Relaxed structures: amorphous Ge29Sb22Te49

A learned potential made each cell by melting and quenching, and DFT then relaxed it at 0 K.

A cell of the glass, with its volume free (Ge29Sb22Te49), relaxed in r2SCAN+rVV10:
100
Lattice="14.7917 0 0 0 14.7917 0 0 0 14.7917" pbc="T T T"
Te 4.297 2.699 0.036
Te 12.572 6.333 0.027
Sb 8.093 7.038 0.083
Ge 12.846 13.121 0.276
Sb 9.763 2.527 0.448
Te 14.11 1.192 0.574
Te 1.733 6.972 0.624
Ge 1.409 9.869 1.152
Te 2.934 13.923 1.293
Sb 1.183 3.292 1.447
Ge 8.971 4.924 1.434
Sb 5.873 10.075 1.412
Ge 9.533 11.404 1.639
Te 10.656 14.001 1.62
Te 5.341 6.583 1.687
Te 7.66 1.407 2.151
Ge 12.777 9.895 2.309
Te 14.4 12.024 2.295
Te 6.994 12.467 2.446
Te 8.171 8.688 2.461
Te 11.866 2.794 2.583
Ge 13.797 7.462 2.648
Sb 2.808 1.451 3.001
Ge 7.303 3.869 2.954
Te 3.371 10.137 3.095
Ge 10.594 4.899 3.297
Ge 4.911 4.552 3.397
Te 14.769 4.395 3.743
Ge 2.585 7.581 3.715
Te 10.822 10.844 4.039
Sb 11.963 13.548 4.139
Te 11.688 7.01 4.374
Te 0.724 0.226 4.593
Sb 4.302 13.534 4.644
Te 0.359 8.653 4.782
Te 8.875 4.05 5.168
Sb 2.337 3.768 5.354
Ge 8.125 6.752 5.39
Te 9.938 0.124 5.539
Te 5.885 0.957 5.506
Te 6.293 9.455 5.536
Sb 6.723 12.159 5.51
Te 5.674 5.58 5.837
Ge 14.033 6.235 6.166
Sb 3.747 7.747 6.278
Ge 0.727 1.967 6.582
Te 12.288 3.828 6.794
Sb 2.737 13.207 7.088
Ge 4.529 2.624 7.215
Te 13.375 13.441 7.23
Te 1.996 5.684 7.461
Ge 10.74 13.849 7.821
Ge 7.201 14.734 7.764
Te 9.358 7.119 7.868
Te 2.007 9.674 8.195
Te 2.601 0.947 8.322
Ge 13.522 1.929 8.3
Te 13.102 7.647 8.32
Te 5.279 12.746 8.3
Te 6.639 2.324 8.829
Sb 10.399 4.426 8.877
Te 5.465 8.251 8.952
Sb 13.821 11.393 9.208
Sb 9.583 11.531 9.26
Te 10.415 1.248 9.361
Ge 0.785 7.582 9.408
Te 0.124 3.946 9.849
Ge 7.785 7.561 10.01
Sb 1.41 12.687 10.404
Sb 12.586 5.576 10.53
Sb 7.827 13.452 10.626
Te 4.473 4.29 10.654
Sb 3.696 7 10.8
Ge 8.889 9.561 11.031
Te 11.711 12.213 10.999
Sb 2.627 10.175 11.171
Te 13.853 0.368 11.431
Te 5.926 11.447 11.375
Te 11.16 8.265 11.477
Te 8.378 5.558 11.558
Te 0.083 9.011 11.761
Ge 11.153 0.592 11.868
Te 4.274 14.752 11.877
Ge 1.172 4.005 12.379
Te 11.493 3.364 12.581
Te 7.69 2.237 12.703
Ge 2.707 1.877 12.804
Ge 6.151 4.506 12.772
Ge 13.952 2.506 12.98
Te 5.13 8.047 12.999
Sb 0.363 12.725 13.077
Ge 0.066 6.541 13.299
Te 8.888 13.113 13.281
Sb 7.727 10.49 13.355
Ge 10.692 8 14.049
Ge 1.499 0.107 14.139
Te 2.788 11.27 14.068
Sb 5.997 0.48 14.193
Ge 4.108 5.841 14.211
Te 11.978 10.401 14.616

A cell of the glass, with its volume free (Ge29Sb22Te49), relaxed in r2SCAN+rVV10:
100
Lattice="14.8276 0 0 0 14.8276 0 0 0 14.8276" pbc="T T T"
Ge 10.636 10.827 0.088
Ge 4.164 11.342 0.093
Te 5.166 8.93 0.353
Te 14.695 1.334 0.587
Sb 7.484 13.884 0.736
Sb 9.19 2.768 0.82
Te 14.444 7.995 1.638
Sb 7.573 9.519 1.632
Te 4 2.29 1.811
Te 7.32 5.378 1.917
Sb 0.391 12.402 1.868
Sb 4.975 13.021 2.05
Sb 3.385 5.949 2.091
Sb 2.264 8.666 2.264
Ge 11.264 9.869 2.305
Ge 1.49 2.351 2.407
Te 11.056 7.233 2.449
Ge 13.697 10.301 2.594
Te 0.91 4.853 2.968
Te 12.153 2.947 3.431
Te 10.878 14.03 3.525
Ge 8.604 7.184 3.555
Sb 6.853 11.499 3.572
Te 7.289 1.669 3.758
Te 2.402 12.219 3.902
Ge 7.152 4.246 4.232
Te 1.094 1.044 4.7
Te 10.267 10.209 4.675
Te 5.427 9.42 4.857
Sb 10.222 1.521 4.984
Sb 1.943 9.607 5.073
Ge 13.28 7.288 5.192
Te 14.007 10.194 5.217
Te 4.981 4.97 5.543
Ge 9.56 12.676 5.483
Te 13.114 4.36 5.626
Te 9.158 5.165 5.615
Sb 13.56 13.872 5.789
Sb 5.201 1.718 6.005
Sb 1.095 3.59 6.029
Sb 7.793 8.514 6.103
Te 5.647 13.668 6.17
Te 0.878 6.82 6.548
Te 12.404 1.217 7.237
Te 11.645 12.252 7.395
Te 0.982 13.599 7.541
Ge 8.035 14.211 7.515
Sb 6.694 6.271 7.649
Te 11.932 7.424 7.648
Te 7.496 2.232 7.697
Te 7.743 10.77 7.911
Te 4.03 10.766 8.282
Te 4.23 7.747 8.455
Ge 14.368 7.855 8.574
Ge 14.765 10.391 8.638
Ge 0.687 2.729 8.671
Ge 4.415 13.572 8.695
Te 3.847 1.503 8.78
Sb 10.905 14.511 9.145
Sb 10.154 10.016 9.191
Te 13.144 3.87 9.484
Ge 0.94 0.296 9.745
Ge 2.041 10.827 9.927
Te 6.813 13.581 9.875
Ge 6.14 2.084 10.042
Te 2.119 4.577 10.033
Te 8.708 7.519 9.986
Ge 14.721 5.947 10.18
Te 9.83 2.427 10.376
Te 13.156 10.976 10.646
Te 5.741 4.571 10.79
Ge 2.555 13.136 10.84
Te 13.325 14.699 10.995
Sb 4.527 7.486 11.257
Te 9.604 11.845 11.359
Ge 6.995 8.594 11.685
Ge 7.597 0.883 11.833
Ge 13.494 2.414 11.755
Te 2.338 9.177 11.937
Sb 8.361 4.918 12.031
Sb 4.937 12.122 12.444
Te 13.694 6.463 12.515
Ge 7.4 10.942 12.466
Te 2.853 1.975 12.619
Ge 11.213 2.526 12.644
Te 1.179 13.102 13.082
Sb 13.763 9.869 13.237
Ge 0.571 2.956 13.404
Te 11.21 8.683 13.527
Sb 5.587 14.66 13.534
Te 7.693 7.101 13.725
Te 7.021 3.055 13.823
Te 10.525 0.586 14.206
Te 10.883 4.598 14.231
Te 2.794 6.021 14.161
Te 12.668 12.343 14.34
Ge 0.26 5.264 14.522
Ge 1.689 11.02 14.691
Ge 8.254 11.442 14.734
Ge 3.092 0.394 14.797

A cell of the glass, with its volume free (Ge29Sb22Te49), relaxed in r2SCAN+rVV10:
100
Lattice="14.6842 0 0 0 14.6842 0 0 0 14.6842" pbc="T T T"
Te 8.023 1.774 0.208
Te 1.374 5.963 0.183
Sb 11.451 14.3 0.337
Te 8.658 6.226 0.728
Te 0.231 10.249 0.692
Te 4.099 14.317 0.662
Te 12.018 3.593 0.75
Te 14.274 14.208 0.851
Ge 5.511 1.82 1.028
Te 5.634 9.937 0.96
Ge 12.134 10.1 1.037
Ge 3.429 7.475 1.103
Te 12.431 7.353 1.558
Te 5.089 5.706 2.065
Ge 10.175 11.747 2.262
Te 8.122 13.698 2.497
Sb 0.045 5.089 2.582
Ge 8.025 3.919 2.71
Ge 10.405 0.437 2.834
Te 1.742 2.74 2.77
Ge 6.864 7.802 2.891
Ge 2.018 12.71 2.905
Ge 2.772 8.434 3.395
Te 5.761 2.467 3.57
Te 4.584 12.154 3.625
Te 9.401 9.595 3.689
Sb 14.224 1.115 3.812
Ge 1.435 10.489 3.991
Te 13.617 9.732 4.13
Ge 9.617 2.536 4.175
Te 11.582 13.156 4.232
Te 11.844 4.101 4.345
Ge 3.725 4.657 4.316
Ge 3.592 0.78 4.716
Te 1.463 6.517 4.682
Te 7.91 5.797 4.779
Te 5.025 8.622 4.916
Sb 7.705 0.095 5.249
Te 1.202 13.998 5.224
Sb 7.935 10.738 5.778
Ge 13.219 2.518 5.947
Ge 5.48 6.146 5.945
Sb 5.072 13.561 6.027
Sb 10.712 7.11 6.216
Te 3.392 2.794 6.569
Ge 9.635 3.058 6.694
Te 1.817 10.49 6.703
Sb 9.553 13.012 6.656
Sb 13.661 10.428 6.892
Te 11.443 1.244 7.471
Te 7.307 2.144 7.505
Te 14.426 4.3 7.472
Sb 8.963 8.828 7.704
Te 13.133 7.719 7.767
Ge 6.845 7.183 7.88
Ge 10.27 5.126 8.018
Sb 1.46 1.614 8.24
Te 13.982 13.627 8.548
Te 2.051 7.097 8.653
Te 7.287 12.956 8.786
Te 3.517 14.402 8.991
Te 5.653 9.269 9.087
Te 10.885 11.029 9.328
Sb 12.335 3.951 9.418
Sb 1.676 12.268 9.432
Sb 7.986 5.314 9.483
Sb 4.742 3.513 9.683
Ge 3.006 9.379 9.696
Ge 8.328 0.695 9.782
Ge 12.167 8.194 10.359
Sb 11.985 13.432 10.534
Te 2.036 3.226 10.641
Ge 8.651 11.576 10.617
Te 14.33 9.813 10.753
Ge 1.807 6.038 11.092
Te 4.824 5.85 11.17
Te 6.127 1.536 11.327
Te 13.505 5.859 11.282
Te 8.775 7.051 11.58
Te 9.996 2.989 11.739
Sb 6.942 9.625 11.756
Te 13.681 1.473 11.959
Te 5.304 12.16 11.953
Te 1.325 13.076 12.252
Te 9.114 13.583 12.297
Te 2.738 8.825 12.43
Sb 13.309 11.726 12.578
Ge 7.546 3.348 12.829
Sb 3.024 1.077 13.088
Te 11.105 9.785 13.239
Ge 6.826 5.883 13.289
Ge 11.61 1.895 13.503
Sb 3.17 11.423 13.709
Ge 4.986 8.012 13.813
Ge 7.114 12.847 14.049
Sb 11.107 5.966 14.087
Ge 14.21 7.94 14.131
Te 4.205 3.499 14.216
Sb 0.531 1.974 14.361
Te 8.288 10.329 14.493

A cell of the glass, with its volume free (Ge29Sb22Te49), relaxed in r2SCAN+rVV10:
100
Lattice="14.7893 0 0 0 14.7893 0 0 0 14.7893" pbc="T T T"
Te 2.226 11.189 0.12
Te 14.615 7.958 0.18
Ge 13.775 10.555 0.225
Ge 4.628 14.436 0.192
Sb 5.029 11.729 0.312
Te 6.892 0.982 0.399
Ge 1.384 2.278 0.698
Te 11.195 9.712 0.692
Te 8.916 12.781 1.182
Te 11.149 0.804 1.359
Sb 2.514 5.476 1.49
Te 4.101 7.9 1.494
Ge 12.631 2.908 1.621
Ge 9.148 2.583 1.826
Ge 5.537 2.89 1.921
Sb 8.525 7.929 1.947
Te 3.387 0.965 2.12
Ge 10.925 11.701 2.486
Sb 13.568 12.689 2.56
Te 10.91 4.569 2.706
Te 7.225 5.46 2.766
Sb 2.158 9.645 2.754
Te 14.729 2.2 2.995
Te 14.315 6.279 3.538
Te 6.808 9.504 3.588
Te 3.913 11.705 3.651
Te 13.485 10.099 3.862
Te 3.478 4.502 3.975
Ge 5.133 6.99 4.044
Sb 6.457 14 4.078
Te 8.566 1.307 4.318
Sb 1.965 13.751 4.376
Te 10.406 8.183 4.66
Te 12.198 13.908 4.813
Ge 11.15 11.131 5.019
Ge 1.534 5.936 5.184
Sb 12.962 4.466 5.304
Te 2.721 8.229 5.514
Sb 4.209 0.47 5.56
Sb 7.159 3.385 5.718
Ge 8.028 8.571 5.742
Te 8.29 12.737 5.898
Ge 14.547 9.574 6.421
Te 0.797 1.226 6.486
Sb 9.947 3.904 6.546
Sb 12.376 7.018 6.544
Te 1.277 11.969 6.565
Te 6.484 6.622 6.727
Sb 0.454 4.535 7.225
Ge 7.606 10.536 7.187
Sb 13.67 13.346 7.249
Te 5.005 10.507 7.34
Te 3.787 4.359 7.845
Te 6.926 1.643 8.022
Te 12.684 10.72 8.019
Te 10.05 6.231 8.098
Te 4.101 13.971 8.056
Ge 4.844 8.058 8.262
Te 10.678 0.019 8.357
Ge 2.096 0.813 8.706
Ge 9.411 2.365 8.664
Sb 0.12 7.026 8.705
Ge 8.17 13.676 8.781
Ge 2.843 6.639 8.967
Te 8.958 11.059 9.303
Te 2.432 10.635 9.744
Ge 3.413 2.63 9.85
Te 12.789 3.365 9.885
Te 6.752 4.603 10.293
Te 0.404 14.278 10.251
Te 6.203 8.525 10.547
Ge 11 13.236 10.653
Ge 10.296 3.385 10.772
Sb 5.355 0.953 10.93
Ge 14.113 5.548 11.004
Sb 0.355 9.291 11.158
Sb 9.327 5.879 11.315
Ge 3.127 6.353 11.396
Te 1.879 4.005 11.522
Ge 4.124 9.899 11.605
Te 8.608 14.078 11.744
Te 12.004 7.245 11.832
Ge 5.552 6.304 11.901
Ge 14.259 1.485 11.97
Te 5.528 11.988 12.295
Te 13.763 11.425 12.444
Te 12.096 14.783 12.528
Sb 6.782 2.825 12.614
Ge 1.542 13.2 12.67
Sb 9.606 1.77 12.814
Te 3.327 0.693 12.924
Sb 2.372 8.405 13.121
Ge 9.373 11.082 13.861
Te 13.45 3.955 14.107
Te 8.805 5.21 14.08
Ge 6.312 6.37 14.359
Te 7.37 9.154 14.364
Te 0.205 0.003 14.511
Te 4.479 4.131 14.534
Sb 12.152 6.455 14.551

A cell of the glass, with its volume free (Ge29Sb22Te49), relaxed in r2SCAN+rVV10:
100
Lattice="14.907 0 0 0 14.907 0 0 0 14.907" pbc="T T T"
Ge 0.159 6.541 0.358
Ge 5.866 12.118 0.412
Te 1.257 14.862 0.406
Ge 8.914 6.056 0.814
Te 2.616 6.35 1.318
Te 7.279 14.214 1.257
Te 5.789 8.609 1.393
Te 0.181 11.012 1.396
Te 11.105 4.766 1.557
Te 3.694 11.843 2.038
Sb 13.5 13.437 2.165
Sb 3.599 14.743 2.298
Ge 7.769 7.359 2.593
Te 13.915 7.413 2.608
Te 11.226 0.551 2.692
Te 0.081 3.18 2.729
Te 4.139 2.97 2.896
Ge 9.489 9.148 3.072
Sb 1.687 8.341 3.18
Sb 9.705 13.146 3.585
Te 8.088 3.067 3.655
Te 12.068 11.571 3.738
Te 7.543 10.732 3.997
Ge 11.34 4.221 4.148
Te 5.893 14.209 4.344
Te 1.62 14.725 4.442
Ge 5.927 1.898 4.546
Te 6.157 6.453 4.5
Sb 1.994 2.647 4.741
Sb 13.876 4.769 4.784
Ge 10.279 1.994 4.987
Te 2.29 6.834 5.494
Te 10.07 8.391 5.641
Sb 5.778 9.073 5.561
Ge 10.341 5.759 5.837
Sb 0.497 10.908 5.792
Te 13.706 2.28 6.3
Te 9.286 13.843 6.433
Sb 7.945 4.699 6.517
Sb 14.874 8.133 6.684
Te 5.069 2.514 6.946
Ge 6.993 12.281 6.871
Sb 3.767 14.598 6.89
Te 2.983 11.587 7.011
Ge 7.856 8.569 7.188
Te 9.797 2.861 7.772
Te 12.054 5.876 7.884
Te 12.49 9.693 8.163
Ge 14.383 11.556 8.214
Sb 7.573 1.052 8.527
Ge 12.665 3.289 8.483
Te 13.206 13.805 8.568
Sb 1.596 0.638 8.742
Te 1.566 5.416 8.656
Sb 4.509 6.009 8.713
Sb 10.645 12.238 8.723
Te 7.822 6.498 8.796
Te 8.037 10.599 8.82
Te 5.624 13.585 8.928
Te 4.549 8.78 9.083
Ge 0.586 7.747 9.367
Ge 1.683 11.456 9.365
Ge 11.512 1.326 10.025
Te 3.54 2.255 10.047
Ge 2.337 9.238 10.345
Te 9.396 14.35 10.287
Ge 14.418 3.301 10.453
Sb 11.489 8.465 10.549
Te 7.425 2.964 10.788
Te 2.015 13.623 10.769
Ge 1.94 4.068 11.14
Ge 13.918 7.437 11.336
Ge 9.967 2.706 11.502
Te 4.478 5.373 11.459
Te 10.701 10.942 11.677
Ge 13.457 5.055 11.907
Te 13.399 1.215 12.013
Ge 12.467 13.167 11.952
Te 10.835 5.095 12.146
Sb 6.009 0.305 12.206
Te 14.654 11.671 12.322
Ge 8.499 7.325 12.39
Te 6.454 9.267 12.48
Sb 2.524 9.398 13.029
Te 4.774 12.746 12.992
Ge 2.51 1.146 13.168
Ge 0.148 8.222 13.426
Sb 8.361 14.125 13.543
Sb 4.618 7.378 13.723
Te 7.342 5.213 13.82
Te 9.53 1.792 14.005
Te 1.953 3.701 14.039
Te 4.897 1.851 14.256
Sb 13.353 10.091 14.252
Sb 14.094 4.198 14.398
Te 9.989 8.165 14.565
Ge 2.044 12.275 14.614
Te 11.726 13.28 14.689
Ge 12.091 1.088 14.818
Ge 7.486 10.149 14.85

A cell of the glass, with its volume free (Ge29Sb22Te49), relaxed in r2SCAN+rVV10:
100
Lattice="14.7459 0 0 0 14.7459 0 0 0 14.7459" pbc="T T T"
Te 0.122 0.728 0.134
Ge 13.537 9.69 0.344
Te 3.096 6.284 0.406
Te 13.954 6.909 0.774
Te 7.965 12.879 0.825
Ge 1.456 4.133 0.94
Sb 10.881 2.53 1.167
Ge 6.384 0.316 1.348
Te 3.56 2.443 1.498
Sb 8.611 6.066 1.484
Ge 2.922 12.657 1.803
Ge 12.892 14.13 1.764
Ge 2.038 0.291 1.853
Te 5.09 9.833 1.967
Sb 11.661 10.388 2.429
Ge 3.667 7.708 2.621
Te 6.417 4.566 2.686
Te 11.033 4.882 2.752
Te 13.955 11.981 2.991
Te 8.288 1.092 3.218
Te 8.462 8.285 3.195
Te 5.095 13.539 3.263
Sb 13.835 2.508 3.489
Te 0.74 4.847 3.678
Te 1.632 8.752 3.895
Te 0.789 0.427 4.186
Te 12.558 8.344 4.194
Te 9.622 11.944 4.307
Sb 5.177 6.396 4.415
Sb 11.11 14.382 4.428
Ge 4.093 1.018 4.55
Ge 9.185 3.689 4.891
Ge 6.545 1.286 5.253
Ge 10.153 8.378 5.307
Sb 2.884 11.697 5.405
Sb 2.95 4.809 5.523
Ge 12.876 2.589 6.01
Ge 1.784 7.201 6.034
Te 6.661 9.844 6.204
Te 12.893 13.107 6.339
Ge 11.052 10.856 6.379
Sb 10.458 1.601 6.502
Te 10.125 5.87 6.503
Te 6.816 3.561 6.68
Ge 12.583 4.903 6.777
Te 3.339 14.338 6.825
Te 0.784 10.575 6.968
Te 7.715 14.473 7.028
Ge 14.414 6.566 7.138
Ge 4.463 10.72 7.404
Te 14.691 1.538 7.591
Ge 2.995 8.662 7.663
Ge 5.517 13.035 7.747
Sb 7.418 8.08 8.202
Te 4.903 6.568 8.258
Sb 9.446 11.991 8.333
Te 13.033 8.307 8.445
Sb 11.627 13.911 8.81
Sb 7.986 2.242 8.917
Sb 1.124 12.717 8.95
Te 1.006 5.381 9.14
Te 3.751 2.903 9.207
Te 11.959 4.318 9.265
Te 10.067 9.628 9.775
Ge 5.683 1.395 10.13
Sb 14.367 2.81 10.085
Te 1.994 8.606 10.178
Te 13.408 12.003 10.228
Te 5.234 13.6 10.294
Te 7.54 4.855 10.362
Ge 13.469 6.458 10.412
Te 6.331 9.381 10.539
Sb 2.981 11.257 10.685
Ge 4.408 7.352 10.857
Te 1.475 0.358 10.988
Te 9.086 13.648 11.411
Sb 4.395 4.361 11.571
Ge 8.284 7.873 11.928
Sb 9.322 3.328 11.974
Ge 10.75 11.09 11.992
Te 12.166 1.425 12.115
Ge 14.3 13.771 12.47
Te 11.129 5.469 12.624
Te 12.67 8.997 12.601
Te 5.481 1.904 12.716
Te 1.728 4.084 12.693
Ge 1.589 12.053 12.912
Sb 6.843 11.632 13.23
Ge 2.593 1.396 13.348
Ge 1.083 7.455 13.553
Te 9.02 9.83 13.714
Te 6.541 6.925 13.821
Sb 12.848 3.48 13.926
Sb 10.001 14.48 13.892
Sb 5.018 9.373 13.983
Te 3.802 13.224 14.016
Te 12.018 12.533 14.486
Te 8.372 2.927 14.624
Ge 11.427 7.48 14.568
Te 1.444 10.018 14.725
